Relaxed structures from a DFT study of randomly placed Al atoms on Mo sites in Al5Mo (R-3c); 6.2 per 100 lattice sites, or 38% of the Mo sites

They can include metastable forms, forms that only their symmetry keeps from distorting, and reference structures, such as a clean host or a free molecule. Many lattices were held, and may come from another functional. Learned potentials proposed many of the starting structures, and made any amorphous part.

A periodic cell (172 Al and 20 Mo atoms), relaxed in PBEsol with the lattice free:
192
Lattice="-9.7873 5.6676 8.9578 -9.7785 -5.6611 -8.9525 0.0013 -11.3656 8.9783" pbc="T T T"
Al -11.336 -5.719 -6.744
Al -8.994 -4.314 -6.744
Al -12.216 -4.3 -4.566
Al -9.834 -8.501 -4.506
Al -9.804 -5.689 -4.458
Al -7.318 -4.216 -4.503
Al -8.175 -8.512 -2.266
Al -10.609 -7.146 -2.256
Al -12.984 -5.643 -2.267
Al -12.967 -2.884 -2.278
Al -8.198 -11.37 -2.163
Al -10.586 -9.976 -2.219
Al -13.025 -8.435 -2.194
Al -8.168 -5.682 -2.24
Al -10.568 -4.2 -2.215
Al -5.766 -4.225 -2.231
Al -8.204 -2.816 -2.178
Al -5.655 -1.458 -2.232
Al -15.444 -1.433 -2.203
Al -2.442 -1.413 -0.067
Al -17.117 -1.323 -0.082
Al -9.796 -14.232 0.01
Al -12.263 -9.965 -0.024
Al -7.262 -9.977 -0.024
Al -9.774 -8.566 -0.008
Mo -14.669 -8.523 0.049
Al -7.28 -7.135 0.007
Al -14.621 -5.694 -0.041
Al -9.815 -5.668 -0.03
Al -4.865 -5.698 -0.02
Mo -12.235 -4.268 -0.017
Mo -2.485 -4.258 0.011
Al -17.116 -4.212 -0.006
Al -7.32 -4.245 0.049
Al -14.605 -2.804 -0.012
Al -12.262 -1.444 -0.003
Al -7.305 -1.382 -0.038
Mo -4.904 -0.007 -0.006
Al -9.786 -11.445 0.051
Mo -4.853 -8.514 0.063
Al -12.277 -7.069 0.055
Al -9.826 -2.845 0.065
Al -4.833 -2.794 0.052
Al -11.449 -14.14 2.243
Al -8.93 -12.861 2.242
Al -11.409 -11.322 2.231
Al -8.915 -9.912 2.237
Al -6.537 -8.584 2.242
Al -8.944 -7.077 2.208
Al -11.4 -5.659 2.206
Al -4.135 -4.316 2.238
Al -13.871 -4.246 2.221
Al -11.451 -2.857 2.242
Al -1.704 -2.903 2.246
Al -16.312 -2.79 2.207
Al -18.693 -1.422 2.151
Al -8.944 -1.385 2.247
Al -4.035 -1.387 2.244
Al -16.279 0.006 2.177
Al -11.385 -0.048 2.24
Al -4.149 1.385 2.217
Al -6.526 -14.152 2.258
Al -6.54 -11.364 2.265
Al -13.808 -9.851 2.274
Al -4.062 -9.893 2.288
Al -11.354 -8.516 2.279
Al -13.958 -7.077 2.27
Al -4.196 -7.105 2.287
Al -6.54 -5.656 2.322
Al -1.635 -5.656 2.256
Al -16.292 -5.604 2.287
Al -8.925 -4.291 2.27
Al -18.701 -4.221 2.28
Al -6.551 -2.79 2.282
Al -13.879 -1.363 2.267
Al -6.534 0.013 2.267
Al -13.898 1.401 2.25
Al -9.802 -11.318 4.433
Al -9.748 -2.795 4.435
Al -17.122 -1.416 4.434
Al -12.216 1.493 4.426
Al -9.779 -14.178 4.496
Al -12.248 -12.701 4.502
Al -7.276 -12.75 4.529
Al -4.89 -11.364 4.457
Al -14.657 -11.27 4.48
Mo -7.35 -9.954 4.473
Mo -17.092 -9.908 4.549
Mo -12.243 -9.909 4.494
Mo -2.458 -9.939 4.511
Al -9.78 -8.568 4.509
Al -2.518 -7.16 4.453
Al -17.065 -7.117 4.483
Al -12.294 -7.127 4.451
Al -7.277 -7.148 4.493
Mo -14.688 -5.665 4.525
Al -9.764 -5.694 4.466
Mo -4.87 -5.685 4.509
Al -0.026 -5.734 4.519
Al -17.065 -4.261 4.55
Al -12.277 -4.27 4.517
Al -7.256 -4.228 4.54
Al -2.519 -4.231 4.527
Al -14.655 -2.854 4.462
Al -4.875 -2.839 4.456
Al -12.203 -1.375 4.503
Mo -7.317 -1.428 4.502
Mo -2.433 -1.427 4.454
Al -4.897 -0.084 4.526
Al -9.733 0.021 4.485
Al -14.666 0.055 4.533
Al -7.376 1.375 4.485
Mo -14.678 2.82 4.468
Mo -9.773 2.831 4.472
Al -14.681 -8.502 4.579
Al -4.905 -8.55 4.554
Al -10.583 -12.767 6.711
Al -8.233 -11.343 6.671
Al -3.305 -11.328 6.737
Al -17.984 -11.248 6.739
Al -10.685 -9.993 6.713
Al -5.775 -9.97 6.725
Al -0.858 -10.005 6.745
Al -3.222 -8.561 6.737
Al -17.925 -8.457 6.746
Al -8.18 -8.534 6.714
Al -10.607 -7.054 6.737
Al -5.704 -7.065 6.728
Al -3.225 -5.755 6.696
Al -13.023 -5.747 6.729
Al -15.384 -4.192 6.749
Al -10.604 -4.198 6.676
Al -8.19 -2.851 6.695
Al -15.452 -1.422 6.725
Al -10.606 -1.418 6.744
Al -8.132 -0.1 6.745
Al -12.955 0.038 6.747
Al -10.578 1.429 6.703
Al -5.718 1.433 6.714
Al -13.057 2.802 6.709
Al -8.146 2.789 6.678
Al -13.063 -11.355 6.751
Al -15.524 -9.966 6.778
Al -13.021 -8.517 6.756
Al -0.867 -7.152 6.754
Al -15.503 -7.027 6.767
Al -8.197 -5.678 6.755
Al -5.595 -4.303 6.755
Al -13.011 -2.753 6.792
Al -5.736 -1.479 6.751
Al -4.852 -8.575 8.928
Al -14.687 -8.51 8.939
Al -9.831 -8.496 8.922
Al -7.283 -4.264 8.937
Mo -9.801 5.634 8.908
Mo -14.648 -11.358 8.966
Al -9.825 -11.349 8.955
Al -7.316 -9.972 8.994
Al -2.445 -9.967 9.008
Al -17.128 -9.91 9.005
Al -12.294 -9.904 9.032
Mo -17.102 -7.094 8.987
Mo -12.222 -7.097 9.002
Al -7.311 -7.106 8.989
Mo -2.49 -7.108 8.963
Al -14.653 -5.691 9.046
Al -9.827 -5.703 9.01
Al -4.838 -5.658 9.007
Al -12.282 -4.298 8.967
Al -9.791 -2.848 8.973
Al -7.298 -1.459 9.028
Al -12.28 -1.388 9.048
Al -9.82 0.048 8.968
Al -9.866 2.851 8.969
Al -8.99 -9.894 11.19
Al -11.374 -8.491 11.207
Al -6.519 -8.498 11.238
Al -13.832 -7.159 11.229
Al -4.106 -7.134 11.175
Al -11.461 -5.639 11.234
Al -8.88 -4.311 11.219
Al -6.52 -2.939 11.226
Al -8.973 -1.396 11.199
Al -8.953 -7.134 11.254
Al -6.519 -5.739 11.288
Al -11.352 -2.865 11.263
Al -9.801 -5.7 13.425
Al -4.908 -8.525 13.452
Al -12.235 -7.095 13.506
Al -7.386 -7.059 13.53
Al -9.768 -2.95 13.474
Al -10.545 -7.121 15.66

A periodic cell (172 Al and 20 Mo atoms), relaxed in PBEsol with the lattice free:
192
Lattice="7.3267 -7.0819 8.9547 12.2496 -1.4162 -8.9859 7.3379 9.9401 8.9651" pbc="T T T"
Al 10.68 -1.452 -6.701
Al 13.055 -0.041 -6.723
Al 14.694 -2.838 -4.505
Al 9.746 -0.043 -4.521
Al 14.688 0.039 -4.526
Al 12.196 1.417 -4.469
Al 14.694 2.841 -4.453
Al 12.251 -1.458 -4.438
Al 16.341 -5.639 -2.298
Al 6.556 0.03 -2.257
Al 8.99 1.391 -2.256
Al 13.849 -4.252 -2.195
Al 11.459 -2.898 -2.188
Al 16.225 -2.829 -2.237
Al 9.031 -1.454 -2.209
Al 13.842 -1.335 -2.207
Al 11.369 0.021 -2.206
Al 16.251 0.043 -2.229
Al 13.861 1.43 -2.176
Al 11.465 2.829 -2.214
Al 16.359 2.878 -2.249
Al 13.843 4.266 -2.248
Al 7.346 -1.426 -0.061
Al 17.139 -1.333 -0.054
Mo 4.933 0.038 -0.085
Al 17.057 -7.119 -0.001
Al 14.603 -5.71 -0.032
Al 17.078 -4.218 -0.025
Al 14.598 -2.81 0.033
Al 12.209 -1.42 -0.025
Mo 9.779 0.009 0.011
Al 7.354 1.351 0.029
Al 17.139 1.433 0.014
Al 9.758 2.791 -0.049
Al 14.735 2.786 -0.01
Al 12.241 4.244 0.009
Mo 17.102 4.25 -0.012
Al 19.569 5.599 0.01
Al 17.104 7.056 -0.037
Mo 12.218 -4.257 0.079
Al 9.792 -2.842 0.051
Mo 14.674 -0.04 0.07
Al 12.237 1.339 0.057
Al 14.729 5.702 0.063
Al 15.43 -7.033 2.215
Al 17.988 -5.684 2.187
Al 10.604 -4.287 2.221
Al 15.471 -4.306 2.24
Al 20.39 -4.211 2.166
Al 8.121 -2.863 2.214
Al 17.925 -2.868 2.227
Al 12.999 -2.801 2.247
Al 15.59 -1.453 2.212
Al 5.682 -1.354 2.18
Al 10.652 -1.327 2.219
Al 20.478 -1.314 2.156
Al 8.187 -0.092 2.225
Al 3.3 0.019 2.178
Al 18.01 0.008 2.206
Al 15.465 1.379 2.229
Al 20.367 1.419 2.179
Al 5.652 1.474 2.161
Al 10.524 1.456 2.233
Al 3.203 2.919 2.22
Al 17.921 2.908 2.219
Al 10.502 4.22 2.236
Al 15.481 4.238 2.201
Al 20.433 4.233 2.206
Al 17.969 5.695 2.206
Al 20.492 7.095 2.179
Al 13.011 -5.635 2.277
Al 13.119 -0.023 2.279
Al 8.084 2.886 2.297
Al 13.032 2.873 2.253
Al 13.025 5.638 2.293
Al 15.601 7.185 2.283
Al 12.295 -7.125 4.402
Al 4.895 -2.821 4.412
Al 9.782 -2.752 4.383
Al 14.694 -2.824 4.441
Al 19.58 -2.782 4.41
Mo 7.276 -1.412 4.442
Mo 17.188 -1.395 4.445
Al 22.031 -1.394 4.444
Al 7.364 1.385 4.435
Al 12.172 1.407 4.416
Al 17.137 1.382 4.417
Al 22.034 1.435 4.39
Al 9.762 5.706 4.448
Al 19.59 5.675 4.448
Al 9.826 -5.675 4.456
Mo 14.692 -5.683 4.475
Al 7.351 -4.199 4.497
Al 12.3 -4.216 4.518
Al 17.082 -4.219 4.495
Mo 12.222 -1.397 4.466
Al 14.689 -0.066 4.527
Al 4.889 0.004 4.504
Al 9.763 0.019 4.518
Al 19.574 0.022 4.49
Al 19.544 2.845 4.491
Al 4.944 2.851 4.489
Mo 9.754 2.858 4.494
Al 14.652 2.867 4.475
Al 22.03 4.236 4.508
Al 7.373 4.312 4.533
Al 12.148 4.316 4.518
Al 17.156 4.323 4.534
Al 14.706 5.751 4.452
Mo 12.267 7.117 4.485
Mo 17.215 7.1 4.524
Al 14.716 8.513 4.554
Al 11.442 -5.707 6.672
Al 6.512 -5.636 6.699
Al 9.047 -4.272 6.715
Al 13.962 -4.255 6.696
Al 6.452 -2.772 6.686
Al 11.422 -2.838 6.678
Al 16.335 -2.736 6.708
Al 13.816 -1.467 6.702
Al 23.597 -1.455 6.729
Al 8.92 -1.437 6.682
Al 18.78 -1.419 6.691
Al 6.503 0.02 6.726
Al 11.434 -0.004 6.68
Al 16.303 0.018 6.704
Al 23.648 1.398 6.72
Al 8.963 1.474 6.717
Al 13.841 1.494 6.684
Al 11.425 2.831 6.676
Al 16.348 2.812 6.727
Al 21.258 2.753 6.749
Al 9.023 4.28 6.745
Al 13.91 4.291 6.718
Al 6.481 5.663 6.727
Al 16.288 5.696 6.726
Al 11.365 5.789 6.71
Al 8.88 7.105 6.732
Al 13.837 7.086 6.721
Al 11.468 8.572 6.672
Al 21.202 -0.008 6.763
Al 18.728 1.483 6.756
Al 6.497 2.788 6.759
Al 18.854 4.266 6.793
Mo 12.26 1.42 8.836
Al 7.398 -4.205 8.908
Al 12.185 -4.247 8.879
Mo 9.796 -2.789 8.879
Al 14.636 -2.808 8.944
Al 9.804 0.038 8.884
Al 14.669 0.097 8.891
Al 19.572 0.068 8.935
Mo 7.354 1.425 8.933
Al 14.697 2.868 8.935
Al 7.334 4.25 8.936
Al 12.209 4.283 8.865
Al 17.117 4.271 8.939
Mo 9.775 5.74 8.901
Mo 14.669 5.719 8.921
Al 9.871 8.51 8.896
Al 9.839 -5.62 8.955
Al 12.171 -1.375 8.952
Al 7.388 -1.347 8.977
Al 17.101 -1.336 8.995
Mo 17.135 1.405 8.983
Mo 22.011 1.394 9.037
Al 19.573 2.837 9.021
Al 9.793 2.861 8.961
Al 12.243 7.128 8.96
Al 7.381 9.908 8.956
Al 13.033 0.035 11.139
Al 10.677 1.416 11.11
Al 12.98 2.837 11.075
Al 10.553 4.289 11.115
Al 13.051 5.647 11.104
Al 13.017 -2.85 11.167
Al 10.554 -1.416 11.157
Al 15.398 -1.342 11.211
Al 18.014 0.014 11.2
Al 15.544 1.445 11.198
Al 20.441 1.368 11.213
Al 17.886 2.836 11.178
Al 15.453 4.31 11.156
Al 10.61 7.048 11.156
Al 12.236 -1.371 13.388
Mo 14.613 0.042 13.433
Al 12.231 1.426 13.437
Al 14.679 2.829 13.378
Al 12.257 4.263 13.358
Al 17.125 1.365 13.471
Al 13.859 1.458 15.666
Al 16.299 2.886 15.664

A periodic cell (172 Al and 20 Mo atoms), relaxed in PBEsol with the lattice free:
192
Lattice="-9.7834 2.836 -8.9643 2.4407 -9.9048 -8.9521 -12.2487 -7.1105 8.9788" pbc="T T T"
Al -8.976 -7.165 -15.728
Mo -9.759 -8.532 -13.476
Mo -4.89 -8.512 -13.461
Al -9.697 -5.721 -13.465
Mo -7.335 -4.235 -13.518
Al -12.281 -9.936 -13.45
Al -7.335 -7.092 -13.432
Al -5.657 -7.105 -11.251
Al -5.675 -4.282 -11.301
Al -13.044 -11.381 -11.227
Al -5.722 -9.904 -11.178
Al -10.686 -9.829 -11.219
Al -13.142 -8.541 -11.185
Al -8.22 -8.469 -11.205
Al -3.279 -8.496 -11.179
Al -10.592 -7.076 -11.235
Al -8.069 -5.622 -11.207
Al -10.581 -4.296 -11.227
Al -8.09 -2.881 -11.211
Al -14.713 -11.313 -8.99
Al -9.762 -11.338 -8.996
Mo -17.103 -9.924 -8.959
Al -12.251 -7.072 -9.002
Al -7.355 -7.102 -8.987
Al -2.405 -7.078 -8.98
Al -4.88 -5.677 -9.013
Al -9.794 -2.777 -9.006
Al -4.923 -2.792 -8.975
Mo -7.353 -1.417 -9.012
Al -17.183 -12.723 -8.912
Al -2.412 -9.961 -8.904
Al -12.251 -9.925 -8.937
Mo -7.403 -9.87 -8.925
Al -14.72 -8.511 -8.902
Al -9.784 -8.478 -8.906
Al -4.948 -8.528 -8.901
Al 0.083 -8.475 -8.939
Al -9.789 -5.635 -8.94
Al -12.264 -4.206 -8.93
Al -7.325 -4.195 -8.924
Mo -12.25 -1.446 -8.907
Al -9.779 -0.014 -8.921
Al -4.052 -7.099 -6.771
Al -16.275 -14.194 -6.701
Al -18.892 -12.767 -6.733
Al -13.84 -12.76 -6.71
Al -9.032 -12.732 -6.693
Al -1.569 -11.38 -6.683
Al -16.287 -11.335 -6.736
Al -6.549 -11.256 -6.685
Al -11.41 -11.226 -6.653
Al -18.755 -9.978 -6.738
Al -13.821 -9.94 -6.665
Al -9.016 -9.942 -6.678
Al -1.619 -8.552 -6.697
Al -16.332 -8.529 -6.696
Al -11.404 -8.399 -6.672
Al -6.613 -8.448 -6.681
Al -13.825 -7.065 -6.693
Al 0.784 -7.04 -6.707
Al -16.336 -5.748 -6.688
Al -6.527 -5.666 -6.715
Al -1.625 -5.724 -6.733
Al -11.455 -5.622 -6.651
Al -13.972 -4.266 -6.681
Al -9.051 -4.228 -6.701
Al -4.073 -4.245 -6.708
Al -11.401 -2.831 -6.723
Al -6.521 -2.794 -6.696
Al -13.849 -1.484 -6.685
Al -8.925 -1.425 -6.739
Al -4.021 -1.426 -6.654
Al -11.401 -0.088 -6.697
Al -6.517 0.012 -6.74
Al -8.927 1.467 -6.74
Al -4.048 -9.941 -6.648
Al -8.956 -7.006 -6.646
Al -17.205 -12.81 -4.548
Al -12.19 -12.733 -4.49
Al -7.34 -12.748 -4.516
Al -14.709 -11.31 -4.463
Mo -4.936 -11.334 -4.478
Al -17.204 -9.883 -4.46
Al -19.593 -8.516 -4.537
Al -9.766 -8.499 -4.474
Al -4.976 -8.543 -4.495
Al -14.712 -8.434 -4.485
Mo -17.175 -7.098 -4.487
Al -2.427 -7.132 -4.484
Al -14.713 -5.671 -4.457
Al -4.946 -5.681 -4.46
Al -17.171 -4.252 -4.542
Al -12.319 -4.29 -4.478
Al -7.382 -4.278 -4.503
Al -2.418 -4.242 -4.503
Mo -14.689 -2.84 -4.504
Al -9.84 -2.825 -4.471
Al -4.924 0.011 -4.486
Al -9.767 0.057 -4.517
Al -14.714 -14.219 -4.432
Al -9.738 -14.136 -4.402
Mo -9.793 -11.372 -4.422
Al -2.449 -10.014 -4.429
Al -12.153 -9.866 -4.406
Al -7.38 -9.921 -4.404
Mo -12.231 -7.088 -4.416
Mo -7.365 -7.048 -4.411
Al -9.821 -5.711 -4.385
Al 0.066 -5.636 -4.433
Al -4.899 -2.822 -4.412
Al -12.285 -1.402 -4.407
Al -7.343 -1.371 -4.438
Al -2.391 -1.432 -4.414
Al -15.532 -12.731 -2.263
Al -5.686 -9.929 -2.254
Al -13.123 -8.514 -2.253
Al -20.461 -7.187 -2.263
Al -5.715 -7.113 -2.251
Al -17.943 -5.678 -2.305
Al -15.528 -4.203 -2.313
Al -17.99 -2.873 -2.32
Al -13.052 -2.846 -2.253
Al -10.596 -15.663 -2.206
Al -13.058 -14.165 -2.211
Al -8.103 -14.166 -2.221
Al -10.656 -12.772 -2.209
Al -5.705 -12.737 -2.25
Al -13.077 -11.355 -2.184
Al -8.18 -11.417 -2.233
Al -15.522 -9.943 -2.206
Al -10.494 -9.95 -2.208
Al -17.962 -8.473 -2.237
Al -8.121 -8.454 -2.193
Al -3.254 -8.455 -2.223
Al -10.627 -7.17 -2.196
Al -15.582 -7.086 -2.236
Al -13.032 -5.735 -2.219
Al -8.17 -5.62 -2.208
Al -3.305 -5.623 -2.22
Al -10.658 -4.216 -2.192
Al -5.773 -4.221 -2.185
Al -0.907 -4.226 -2.248
Al -8.16 -2.887 -2.22
Al -10.522 -1.396 -2.217
Al -5.682 -1.416 -2.179
Al -0.741 -1.385 -2.245
Al -3.283 0.005 -2.228
Al -3.321 -2.854 -2.13
Al -19.631 -5.747 -0.071
Al -14.648 -5.65 -0.054
Al -17.149 -4.252 -0.067
Al -9.795 -14.177 -0.036
Mo -12.243 -12.763 0.032
Al -12.173 -9.97 -0.037
Al -7.409 -9.973 -0.025
Al -14.655 -8.507 0.049
Mo -9.788 -8.531 0.019
Al -4.979 -8.494 0.026
Al -17.182 -7.106 0.031
Al -9.817 -5.659 -0.011
Al -4.927 -5.649 -0.001
Mo -21.961 -4.284 0.009
Mo -12.263 -4.229 -0.001
Al -14.649 -2.849 0.015
Al -7.421 -1.454 -0.004
Al -2.352 -1.478 -0.028
Al -14.649 -11.376 0.052
Al -9.791 -11.376 0.069
Al -12.184 -7.067 0.064
Al -7.439 -7.054 0.093
Mo -7.358 -4.269 0.063
Al -4.911 -2.902 0.08
Al -9.798 -2.839 0.06
Al -11.456 -8.589 2.23
Al -16.249 -5.679 2.19
Al -6.519 -5.671 2.249
Al -13.855 -4.296 2.221
Al -11.489 -11.369 2.255
Al -13.871 -9.908 2.293
Al -8.994 -9.907 2.262
Al -13.858 -7.109 2.267
Al -9.102 -7.099 2.267
Al -11.455 -5.622 2.268
Al -8.963 -4.296 2.264
Al -6.569 -2.807 2.256
Mo -12.256 -9.951 4.503
Al -9.822 -8.536 4.518
Al -12.175 -7.15 4.468
Al -14.636 -5.701 4.494
Mo -9.855 -5.669 4.464
Al -7.364 -4.262 4.496
Al -10.561 -7.07 6.741

A periodic cell (160 Al and 32 Mo atoms), relaxed in PBEsol with the lattice free:
192
Lattice="-9.8133 5.6657 8.7252 -9.8132 -5.6655 -8.7251 0.0001 -11.3313 8.7251" pbc="T T T"
Al -9.048 -4.25 -6.545
Al -9.814 -8.498 -4.423
Mo -7.361 -7.083 -4.362
Al -12.267 -4.248 -4.423
Al -7.361 -4.248 -4.423
Mo -9.814 -2.834 -4.362
Mo -4.908 -2.834 -4.362
Al -9.815 -5.665 -4.303
Al -8.204 -11.378 -2.181
Al -10.578 -9.914 -2.183
Al -8.205 -8.452 -2.18
Al -10.657 -7.128 -2.181
Al -5.75 -7.129 -2.181
Al -13.031 -5.665 -2.183
Al -8.124 -5.665 -2.183
Al -10.658 -4.202 -2.18
Al -5.752 -4.202 -2.18
Al -13.11 -2.879 -2.181
Al -8.203 -2.879 -2.181
Al -3.297 -2.879 -2.181
Al -15.484 -1.416 -2.183
Al -9.811 -14.163 -0.061
Al -12.265 -9.913 -0.06
Al -7.358 -9.913 -0.061
Al -14.718 -5.664 -0.061
Al -9.811 -5.664 -0.061
Al -4.905 -5.664 -0.061
Al -17.172 -1.415 -0.06
Al -12.265 -1.415 -0.061
Al -7.358 -1.415 -0.061
Al -2.451 -1.415 -0.061
Mo -7.361 -12.749 0.001
Mo -9.814 -8.499 0.001
Mo -4.907 -8.5 0.001
Mo -12.267 -4.25 0.001
Mo -7.361 -4.25 0.001
Mo -2.454 -4.25 0.001
Mo -14.72 -0.001 0.001
Mo -9.814 -0.001 0.001
Mo -4.907 -0.001 0.001
Mo -0.001 -0.001 0.001
Al -9.813 -11.33 0.06
Al -12.266 -7.081 0.06
Al -7.359 -7.081 0.06
Al -14.719 -2.832 0.06
Al -9.813 -2.831 0.06
Al -4.906 -2.831 0.06
Al -11.42 -14.119 2.181
Al -8.969 -12.794 2.182
Al -11.501 -11.332 2.181
Al -6.594 -11.332 2.181
Al -13.874 -9.87 2.181
Al -8.967 -9.87 2.181
Al -11.422 -8.545 2.182
Al -6.516 -8.545 2.182
Al -13.954 -7.083 2.181
Al -9.048 -7.083 2.181
Al -4.141 -7.083 2.181
Al -16.327 -5.621 2.181
Al -11.42 -5.621 2.181
Al -6.514 -5.621 2.181
Al -13.876 -4.296 2.182
Al -8.969 -4.296 2.182
Al -4.062 -4.296 2.182
Al -16.408 -2.834 2.181
Al -11.501 -2.834 2.18
Al -6.595 -2.834 2.181
Al -1.688 -2.834 2.181
Al -18.78 -1.371 2.181
Al -13.874 -1.371 2.181
Al -8.967 -1.372 2.181
Al -4.06 -1.371 2.181
Al -16.329 -0.047 2.182
Al -11.422 -0.047 2.182
Al -6.516 -0.047 2.182
Al -1.609 -0.047 2.182
Al -13.954 1.416 2.181
Al -9.048 1.415 2.181
Al -4.141 1.415 2.181
Al -14.721 -11.331 4.302
Al -9.814 -11.33 4.302
Al -4.907 -11.331 4.302
Al -17.174 -7.081 4.302
Al -12.267 -7.081 4.302
Al -7.361 -7.081 4.302
Al -2.454 -7.081 4.302
Al -14.721 -2.832 4.302
Al -9.814 -2.832 4.302
Al -4.908 -2.832 4.302
Al -12.268 1.418 4.302
Al -7.361 1.417 4.302
Al -12.269 -12.747 4.422
Al -7.362 -12.747 4.422
Mo -12.267 -9.916 4.363
Mo -7.361 -9.916 4.363
Mo -2.454 -9.916 4.363
Al -14.722 -8.498 4.423
Al -9.816 -8.498 4.423
Al -4.909 -8.498 4.423
Mo -14.721 -5.667 4.363
Mo -9.814 -5.667 4.363
Mo -4.908 -5.667 4.363
Mo -0.001 -5.667 4.363
Al -17.176 -4.249 4.423
Al -12.269 -4.249 4.422
Al -7.363 -4.249 4.422
Al -2.456 -4.249 4.423
Mo -12.268 -1.418 4.363
Mo -7.361 -1.418 4.363
Mo -2.454 -1.418 4.363
Al -14.722 0.001 4.423
Al -9.816 0.001 4.423
Al -4.909 0.001 4.423
Mo -9.814 2.832 4.363
Mo -4.908 2.831 4.363
Al -10.578 -12.747 6.542
Al -5.671 -12.747 6.542
Al -13.112 -11.284 6.545
Al -8.205 -11.285 6.545
Al -3.298 -11.284 6.546
Al -15.563 -9.961 6.544
Al -10.657 -9.961 6.544
Al -5.75 -9.961 6.544
Al -0.843 -9.961 6.544
Al -17.937 -8.498 6.542
Al -13.031 -8.498 6.542
Al -8.124 -8.498 6.542
Al -3.218 -8.498 6.542
Al -15.565 -7.035 6.545
Al -10.658 -7.035 6.546
Al -5.752 -7.035 6.545
Al -0.845 -7.035 6.545
Al -13.11 -5.712 6.544
Al -8.204 -5.712 6.544
Al -3.297 -5.712 6.544
Al -15.484 -4.249 6.542
Al -10.578 -4.249 6.542
Al -5.671 -4.249 6.542
Al -13.112 -2.786 6.545
Al -8.205 -2.786 6.545
Al -3.299 -2.786 6.545
Al -10.657 -1.463 6.544
Al -5.75 -1.463 6.544
Al -13.031 0.001 6.542
Al -8.124 0.001 6.542
Al -10.659 1.463 6.545
Al -5.752 1.463 6.546
Al -8.203 2.786 6.544
Al -14.718 -8.497 8.665
Al -9.811 -8.497 8.665
Al -4.905 -8.497 8.665
Mo -12.267 -7.083 8.726
Mo -7.361 -7.083 8.726
Mo -2.454 -7.083 8.726
Al -12.265 -4.247 8.665
Al -7.358 -4.248 8.665
Mo -9.814 -2.834 8.726
Mo -4.907 -2.834 8.726
Al -9.812 0.002 8.665
Mo -7.361 1.415 8.726
Al -17.172 -9.914 8.785
Al -12.265 -9.913 8.785
Al -7.359 -9.914 8.785
Al -2.452 -9.914 8.785
Al -14.719 -5.664 8.785
Al -9.812 -5.664 8.785
Al -4.906 -5.664 8.785
Al -12.266 -1.415 8.785
Al -7.359 -1.415 8.785
Al -9.812 2.834 8.785
Al -16.327 -8.453 10.906
Al -11.42 -8.453 10.906
Al -6.514 -8.454 10.906
Al -13.875 -7.129 10.907
Al -8.969 -7.129 10.908
Al -4.062 -7.129 10.907
Al -11.501 -5.666 10.906
Al -6.595 -5.667 10.906
Al -13.874 -4.204 10.906
Al -8.967 -4.204 10.906
Al -11.422 -2.879 10.907
Al -6.516 -2.88 10.907
Al -9.048 -1.417 10.906
Al -11.42 0.045 10.906
Al -8.969 1.37 10.907
Al -9.814 -5.665 13.027
Al -12.269 -7.081 13.148
Al -7.362 -7.082 13.148
Mo -7.361 -4.251 13.088
Al -9.816 -2.832 13.148
Al -10.577 -7.081 15.267
Al -8.205 -5.619 15.271
